Relaxed crystal structures

K3Lu(AsO4)2 (P-3m1), relaxed in r2SCAN:
{"group": "P-3m1", "cell": {"a": 5.789, "c": 7.509}, "sites": [["K", "1a", 0, 0, 0], ["K", "2d", "1/3", "2/3", 0.3122], ["Lu", "1b", 0, 0, 0.5], ["As", "2d", "1/3", "2/3", 0.7594], ["O", "2d", "1/3", "2/3", 0.9782], ["O", "6i", 0.1762, 0.8238, 0.6725]]}

KReO4 (P21/m), relaxed in r2SCAN:
{"group": "P2_1/m", "cell": {"a": 4.868, "b": 5.934, "c": 8.498, "beta": 119.46}, "sites": [["K", "2e", 0.3213, 0.25, 0.1798], ["Re", "2e", 0.1585, 0.25, 0.7178], ["O", "2e", 0.852, 0.25, 0.4978], ["O", "2e", 0.5142, 0.25, 0.7189], ["O", "4f", 0.1505, 0.0135, 0.8352]]}

KReO4 (C2/m), relaxed in r2SCAN:
{"group": "I2/m", "cell": {"a": 5.418, "b": 5.709, "c": 13.25, "beta": 92.71}, "sites": [["K", "4i", 0.7202, 0, 0.6177], ["Re", "4i", 0.7076, 0, 0.134], ["O", "4i", 0.8922, 0, 0.244], ["O", "4i", 0.3987, 0, 0.1633], ["O", "8j", 0.7686, 0.2456, 0.0634]]}
